Relaxed structures from a DFT study of AlH3(N(CH3)3) adsorbed on Al-terminated RuAl(100)

They can include metastable forms and reference structures, such as a clean host or a free molecule. Learned potentials proposed many of the starting structures, and made any amorphous part.

A slab (Al49C3H12NRu36), relaxed in rev-vdW-DF2 with the first 48 atoms held:
101
Lattice="10.7907 0 0 -4.1503 9.9606 0 0 0 27.5" pbc="T T F"
Al 0 0 6
Al 4.15 0.83 6
Al 8.3 1.66 6
Al 1.66 2.49 6
Al 5.81 3.32 6
Al -0.83 4.15 6
Al 3.32 4.98 6
Al 7.471 5.81 6
Al 0.83 6.64 6
Al 4.98 7.471 6
Al -1.66 8.3 6
Al 2.49 9.131 6
Ru 2.075 0.415 7.496
Ru 6.225 1.245 7.496
Ru -0.415 2.075 7.496
Ru 3.735 2.905 7.496
Ru 7.886 3.735 7.496
Ru 1.245 4.565 7.496
Ru 5.395 5.395 7.496
Ru -1.245 6.225 7.496
Ru 2.905 7.056 7.496
Ru 7.055 7.886 7.496
Ru 0.415 8.716 7.496
Ru 4.565 9.546 7.496
Al 0 0 8.993
Al 4.15 0.83 8.993
Al 8.3 1.66 8.993
Al 1.66 2.49 8.993
Al 5.81 3.32 8.993
Al -0.83 4.15 8.993
Al 3.32 4.98 8.993
Al 7.471 5.81 8.993
Al 0.83 6.64 8.993
Al 4.98 7.471 8.993
Al -1.66 8.3 8.993
Al 2.49 9.131 8.993
Ru 2.075 0.415 10.489
Ru 6.225 1.245 10.489
Ru -0.415 2.075 10.489
Ru 3.735 2.905 10.489
Ru 7.886 3.735 10.489
Ru 1.245 4.565 10.489
Ru 5.395 5.395 10.489
Ru -1.245 6.225 10.489
Ru 2.905 7.056 10.489
Ru 7.055 7.886 10.489
Ru 0.415 8.716 10.489
Ru 4.565 9.546 10.489
Al 0.003 0 11.965
Al 4.156 0.806 12
Al 8.294 1.655 11.963
Al 1.664 2.47 11.956
Al 5.81 3.314 11.963
Al -0.836 4.156 11.957
Al 3.323 4.99 11.957
Al 7.467 5.813 11.96
Al 0.825 6.666 11.979
Al 4.985 7.473 11.962
Al -1.634 8.308 11.999
Al 2.464 9.131 11.999
Ru 2.087 0.404 13.525
Ru 6.216 1.235 13.526
Ru -0.42 2.083 13.516
Ru 3.731 2.922 13.509
Ru 7.885 3.739 13.501
Ru 1.247 4.538 13.48
Ru 5.396 5.393 13.521
Ru -1.256 6.237 13.515
Ru 2.912 7.073 13.511
Ru 7.055 7.884 13.518
Ru 4.569 9.547 13.522
Ru 0.415 8.718 13.769
Al 0.009 0.01 14.77
Al 8.285 1.668 14.774
Al 1.66 2.465 14.777
Al 5.819 3.308 14.777
Al -0.837 4.162 14.774
Al 3.313 4.996 14.772
Al 7.471 5.806 14.789
Al 0.855 6.536 14.761
Al 4.985 7.468 14.783
Al 4.124 0.959 14.896
Al -1.768 8.29 14.927
Al 2.594 9.169 14.924
Al 0.399 8.825 16.386
H -1.371 8.488 16.631
H 2.152 9.206 16.621
H 4.213 0.53 16.688
H 0.012 5.888 17.587
H 2.304 6.696 17.716
H -1.335 6.932 18.114
C -0.303 6.633 18.333
N 0.587 7.819 18.251
C 1.981 7.38 18.515
H 2.647 8.25 18.516
H -0.858 9.12 19.084
H 0.832 9.687 19.218
H -0.241 6.19 19.342
C 0.177 8.808 19.278
H 2.03 6.864 19.489
H 0.247 8.361 20.285

A slab (Al49C3H12NRu36), relaxed in rev-vdW-DF2 with the first 48 atoms held:
101
Lattice="10.7907 0 0 -4.1503 9.9606 0 0 0 27.5" pbc="T T F"
Al 0 0 6
Al 4.15 0.83 6
Al 8.3 1.66 6
Al 1.66 2.49 6
Al 5.81 3.32 6
Al -0.83 4.15 6
Al 3.32 4.98 6
Al 7.471 5.81 6
Al 0.83 6.64 6
Al 4.98 7.471 6
Al -1.66 8.3 6
Al 2.49 9.131 6
Ru 2.075 0.415 7.496
Ru 6.225 1.245 7.496
Ru -0.415 2.075 7.496
Ru 3.735 2.905 7.496
Ru 7.886 3.735 7.496
Ru 1.245 4.565 7.496
Ru 5.395 5.395 7.496
Ru -1.245 6.225 7.496
Ru 2.905 7.056 7.496
Ru 7.055 7.886 7.496
Ru 0.415 8.716 7.496
Ru 4.565 9.546 7.496
Al 0 0 8.993
Al 4.15 0.83 8.993
Al 8.3 1.66 8.993
Al 1.66 2.49 8.993
Al 5.81 3.32 8.993
Al -0.83 4.15 8.993
Al 3.32 4.98 8.993
Al 7.471 5.81 8.993
Al 0.83 6.64 8.993
Al 4.98 7.471 8.993
Al -1.66 8.3 8.993
Al 2.49 9.131 8.993
Ru 2.075 0.415 10.489
Ru 6.225 1.245 10.489
Ru -0.415 2.075 10.489
Ru 3.735 2.905 10.489
Ru 7.886 3.735 10.489
Ru 1.245 4.565 10.489
Ru 5.395 5.395 10.489
Ru -1.245 6.225 10.489
Ru 2.905 7.056 10.489
Ru 7.055 7.886 10.489
Ru 0.415 8.716 10.489
Ru 4.565 9.546 10.489
Al 4.169 0.835 11.955
Al 8.304 1.633 11.999
Al 1.653 2.494 11.957
Al 5.812 3.317 11.966
Al -0.833 4.152 11.96
Al 3.322 4.988 11.964
Al 7.469 5.806 11.961
Al 0.837 6.643 11.963
Al 4.97 7.494 11.999
Al -1.668 8.294 11.957
Al 2.515 9.134 12
Al 6.615 9.956 11.979
Ru 2.101 0.423 13.48
Ru 6.24 1.237 13.523
Ru -0.43 2.081 13.515
Ru 3.726 2.906 13.516
Ru 7.887 3.736 13.519
Ru 1.241 4.563 13.504
Ru 5.395 5.391 13.522
Ru -1.243 6.225 13.518
Ru 2.911 7.068 13.528
Ru 7.041 7.873 13.51
Ru 0.398 8.713 13.509
Ru 4.563 9.544 13.769
Al 0.106 0.021 14.761
Al 4.174 0.839 14.777
Al 1.647 2.489 14.778
Al 5.804 3.307 14.77
Al -0.826 4.153 14.789
Al 3.308 4.991 14.775
Al 7.474 5.809 14.783
Al 0.844 6.637 14.777
Al -1.677 8.299 14.768
Al 8.267 1.763 14.924
Al 4.987 7.36 14.927
Al 2.362 9.104 14.896
Al 4.457 9.527 16.386
H 8.228 1.321 16.623
H 4.79 7.758 16.63
H 2.79 9.192 16.688
H -3.405 9.095 17.577
H -0.015 1.445 17.699
H 6.323 7.776 18.135
N 5.471 9.715 18.247
C 6.642 8.806 18.335
C 10.084 1.143 18.498
H 9.226 1.824 18.489
H 4.145 8.3 19.093
H 7.761 0.041 19.219
H -3.697 8.877 19.339
C 4.477 9.33 19.28
H -0.193 1.193 19.474
H 4.929 9.399 20.285

A slab (Al49C3H12NRu36), relaxed in rev-vdW-DF2 with the first 48 atoms held:
101
Lattice="10.7907 0 0 -4.1503 9.9606 0 0 0 27.5" pbc="T T F"
Al 0 0 6
Al 4.15 0.83 6
Al 8.3 1.66 6
Al 1.66 2.49 6
Al 5.81 3.32 6
Al -0.83 4.15 6
Al 3.32 4.98 6
Al 7.471 5.81 6
Al 0.83 6.64 6
Al 4.98 7.471 6
Al -1.66 8.3 6
Al 2.49 9.131 6
Ru 2.075 0.415 7.496
Ru 6.225 1.245 7.496
Ru -0.415 2.075 7.496
Ru 3.735 2.905 7.496
Ru 7.886 3.735 7.496
Ru 1.245 4.565 7.496
Ru 5.395 5.395 7.496
Ru -1.245 6.225 7.496
Ru 2.905 7.056 7.496
Ru 7.055 7.886 7.496
Ru 0.415 8.716 7.496
Ru 4.565 9.546 7.496
Al 0 0 8.993
Al 4.15 0.83 8.993
Al 8.3 1.66 8.993
Al 1.66 2.49 8.993
Al 5.81 3.32 8.993
Al -0.83 4.15 8.993
Al 3.32 4.98 8.993
Al 7.471 5.81 8.993
Al 0.83 6.64 8.993
Al 4.98 7.471 8.993
Al -1.66 8.3 8.993
Al 2.49 9.131 8.993
Ru 2.075 0.415 10.489
Ru 6.225 1.245 10.489
Ru -0.415 2.075 10.489
Ru 3.735 2.905 10.489
Ru 7.886 3.735 10.489
Ru 1.245 4.565 10.489
Ru 5.395 5.395 10.489
Ru -1.245 6.225 10.489
Ru 2.905 7.056 10.489
Ru 7.055 7.886 10.489
Ru 0.415 8.716 10.489
Ru 4.565 9.546 10.489
Al 10.785 0.005 11.957
Al 4.153 0.84 11.957
Al 8.297 1.663 11.96
Al 1.655 2.516 11.979
Al 5.814 3.323 11.962
Al -0.804 4.158 11.998
Al 3.294 4.981 11.999
Al 7.474 5.81 11.965
Al 0.835 6.616 12
Al 4.974 7.465 11.964
Al -1.657 8.281 11.956
Al 2.49 9.124 11.963
Ru 2.077 0.388 13.48
Ru 6.226 1.243 13.52
Ru -0.426 2.087 13.515
Ru 3.742 2.923 13.511
Ru 7.885 3.734 13.518
Ru 5.399 5.397 13.523
Ru -1.233 6.214 13.524
Ru 2.896 7.046 13.526
Ru 7.051 7.894 13.516
Ru 0.41 8.732 13.509
Ru 4.565 9.55 13.502
Ru 1.245 4.568 13.769
Al 10.784 0.012 14.774
Al 4.143 0.846 14.772
Al 8.301 1.656 14.789
Al 1.684 2.385 14.762
Al 5.815 3.318 14.784
Al 7.48 5.821 14.77
Al 4.965 7.479 14.774
Al -1.66 8.275 14.777
Al 2.498 9.119 14.777
Al -0.938 4.14 14.926
Al 3.424 5.019 14.924
Al 0.804 6.769 14.896
Al 1.227 4.675 16.386
H -0.543 4.34 16.629
H 2.98 5.056 16.623
H 0.89 6.341 16.687
H 0.762 1.76 17.591
H 3.087 2.486 17.692
H -0.534 2.841 18.166
N 1.417 3.667 18.249
C 0.494 2.509 18.352
C 2.802 3.188 18.489
H 3.495 4.037 18.468
H 0.029 5.016 19.103
H 1.739 5.529 19.207
C 1.056 4.672 19.28
H 0.573 2.058 19.356
H 2.855 2.68 19.468
H 1.129 4.224 20.287

A slab (Al49C3H12NRu36), relaxed in rev-vdW-DF2 with the first 48 atoms held:
101
Lattice="10.7907 0 0 -4.1503 9.9606 0 0 0 27.5" pbc="T T F"
Al 0 0 6
Al 4.15 0.83 6
Al 8.3 1.66 6
Al 1.66 2.49 6
Al 5.81 3.32 6
Al -0.83 4.15 6
Al 3.32 4.98 6
Al 7.471 5.81 6
Al 0.83 6.64 6
Al 4.98 7.471 6
Al -1.66 8.3 6
Al 2.49 9.131 6
Ru 2.075 0.415 7.496
Ru 6.225 1.245 7.496
Ru -0.415 2.075 7.496
Ru 3.735 2.905 7.496
Ru 7.886 3.735 7.496
Ru 1.245 4.565 7.496
Ru 5.395 5.395 7.496
Ru -1.245 6.225 7.496
Ru 2.905 7.056 7.496
Ru 7.055 7.886 7.496
Ru 0.415 8.716 7.496
Ru 4.565 9.546 7.496
Al 0 0 8.993
Al 4.15 0.83 8.993
Al 8.3 1.66 8.993
Al 1.66 2.49 8.993
Al 5.81 3.32 8.993
Al -0.83 4.15 8.993
Al 3.32 4.98 8.993
Al 7.471 5.81 8.993
Al 0.83 6.64 8.993
Al 4.98 7.471 8.993
Al -1.66 8.3 8.993
Al 2.49 9.131 8.993
Ru 2.075 0.415 10.489
Ru 6.225 1.245 10.489
Ru -0.415 2.075 10.489
Ru 3.735 2.905 10.489
Ru 7.886 3.735 10.489
Ru 1.245 4.565 10.489
Ru 5.395 5.395 10.489
Ru -1.245 6.225 10.489
Ru 2.905 7.056 10.489
Ru 7.055 7.886 10.489
Ru 0.415 8.716 10.489
Ru 4.565 9.546 10.489
Al 0.003 0 11.966
Al 4.156 0.806 12
Al 8.294 1.655 11.964
Al 1.664 2.47 11.955
Al 5.81 3.313 11.963
Al -0.836 4.155 11.957
Al 3.323 4.99 11.957
Al 7.468 5.813 11.96
Al 0.825 6.666 11.979
Al 4.984 7.473 11.962
Al -1.634 8.308 11.999
Al 2.464 9.131 11.999
Ru 2.088 0.404 13.524
Ru 6.216 1.235 13.528
Ru -0.419 2.083 13.516
Ru 3.731 2.921 13.509
Ru 7.886 3.739 13.503
Ru 1.247 4.537 13.48
Ru 5.396 5.393 13.519
Ru -1.256 6.237 13.515
Ru 2.912 7.073 13.51
Ru 7.055 7.883 13.519
Ru 4.569 9.547 13.522
Ru 0.416 8.718 13.769
Al 0.01 0.01 14.77
Al 8.286 1.668 14.775
Al 1.66 2.465 14.777
Al 5.819 3.308 14.777
Al -0.836 4.162 14.775
Al 3.314 4.996 14.77
Al 7.47 5.806 14.789
Al 0.853 6.534 14.76
Al 4.984 7.468 14.783
Al 4.125 0.958 14.897
Al -1.768 8.291 14.925
Al 2.594 9.168 14.925
Al 0.395 8.821 16.386
H -1.372 8.492 16.628
H 2.15 9.202 16.627
H 4.21 0.527 16.688
H -0.235 5.952 17.596
H 2.146 6.485 17.62
N 0.597 7.794 18.238
H -1.41 7.107 18.274
H 2.704 8.016 18.339
C -0.398 6.701 18.385
C 1.956 7.22 18.416
H -0.649 9.239 19.154
H 1.097 9.623 19.179
C 0.357 8.819 19.284
H -0.284 6.226 19.375
H 2.025 6.726 19.4
H 0.442 8.365 20.287

A slab (Al49C3H12NRu36), relaxed in rev-vdW-DF2 with the first 48 atoms held:
101
Lattice="10.7907 0 0 -4.1503 9.9606 0 0 0 27.5" pbc="T T F"
Al 0 0 6
Al 4.15 0.83 6
Al 8.3 1.66 6
Al 1.66 2.49 6
Al 5.81 3.32 6
Al -0.83 4.15 6
Al 3.32 4.98 6
Al 7.471 5.81 6
Al 0.83 6.64 6
Al 4.98 7.471 6
Al -1.66 8.3 6
Al 2.49 9.131 6
Ru 2.075 0.415 7.496
Ru 6.225 1.245 7.496
Ru -0.415 2.075 7.496
Ru 3.735 2.905 7.496
Ru 7.886 3.735 7.496
Ru 1.245 4.565 7.496
Ru 5.395 5.395 7.496
Ru -1.245 6.225 7.496
Ru 2.905 7.056 7.496
Ru 7.055 7.886 7.496
Ru 0.415 8.716 7.496
Ru 4.565 9.546 7.496
Al 0 0 8.993
Al 4.15 0.83 8.993
Al 8.3 1.66 8.993
Al 1.66 2.49 8.993
Al 5.81 3.32 8.993
Al -0.83 4.15 8.993
Al 3.32 4.98 8.993
Al 7.471 5.81 8.993
Al 0.83 6.64 8.993
Al 4.98 7.471 8.993
Al -1.66 8.3 8.993
Al 2.49 9.131 8.993
Ru 2.075 0.415 10.489
Ru 6.225 1.245 10.489
Ru -0.415 2.075 10.489
Ru 3.735 2.905 10.489
Ru 7.886 3.735 10.489
Ru 1.245 4.565 10.489
Ru 5.395 5.395 10.489
Ru -1.245 6.225 10.489
Ru 2.905 7.056 10.489
Ru 7.055 7.886 10.489
Ru 0.415 8.716 10.489
Ru 4.565 9.546 10.489
Al 4.176 0.835 11.979
Al 8.276 1.656 12
Al 1.668 2.497 11.957
Al 5.821 3.297 11.999
Al -0.836 4.148 11.963
Al 3.321 4.985 11.962
Al 7.468 5.803 11.964
Al 0.834 6.639 11.96
Al 4.979 7.473 11.965
Al -1.653 8.297 11.957
Al 2.487 9.158 11.999
Al 6.621 9.956 11.955
Ru 2.049 0.406 13.48
Ru -0.398 2.077 13.509
Ru 3.749 2.918 13.51
Ru 7.88 3.723 13.527
Ru 1.243 4.565 13.519
Ru 5.396 5.399 13.522
Ru -1.241 6.227 13.503
Ru 2.904 7.055 13.519
Ru 7.065 7.885 13.516
Ru 0.43 8.71 13.515
Ru 4.55 9.553 13.524
Ru 6.228 1.247 13.769
Al 4.044 0.81 14.762
Al 1.677 2.491 14.77
Al -0.844 4.154 14.777
Al 3.317 4.982 14.783
Al 7.483 5.8 14.775
Al 0.826 6.638 14.789
Al 4.986 7.484 14.77
Al -1.646 8.3 14.776
Al 6.617 9.951 14.777
Al 8.429 1.686 14.896
Al 5.805 3.431 14.925
Al 2.524 9.027 14.925
Al 6.333 1.267 16.386
H 6.008 3.035 16.627
H 2.56 9.471 16.626
H 8.001 1.6 16.687
H 3.489 1.929 17.621
H -0.162 9.499 17.633
N 5.323 1.068 18.246
H 4.663 3.083 18.303
H 1.37 8.918 18.333
C 4.244 2.076 18.408
C 0.583 9.677 18.422
H 7.155 0.541 19.166
H 6.791 2.292 19.155
C 6.361 1.29 19.283
H 3.773 1.96 19.399
H 0.099 9.608 19.411
H 5.916 1.204 20.29
